Relaxed structures from a DFT study of a free-standing 0.47 nm diameter [010] nanowire of RhSi (Pnma); 4 atoms per repeat

They can include metastable forms, forms that only their symmetry keeps from distorting, and reference structures, such as a clean host or a free molecule. Many lattices were held, and may come from another functional.

A wire (2 Rh and 2 Si atoms), relaxed in PBEsol:
4
Lattice="3.0909 0 0 0 14.8 0 0 -7.4 12.8172" pbc="T F F"
Rh 2.318 3.7 4.738
Si 0.773 4.686 6.036
Si 2.318 2.714 6.781
Rh 0.773 3.7 8.079

A wire (2 Rh and 2 Si atoms), relaxed in r2SCAN:
4
Lattice="3.0909 0 0 0 14.8 0 0 -7.4 12.8172" pbc="T F F"
Rh 2.318 3.698 4.736
Si 0.773 4.691 6.038
Si 2.318 2.709 6.779
Rh 0.773 3.702 8.081
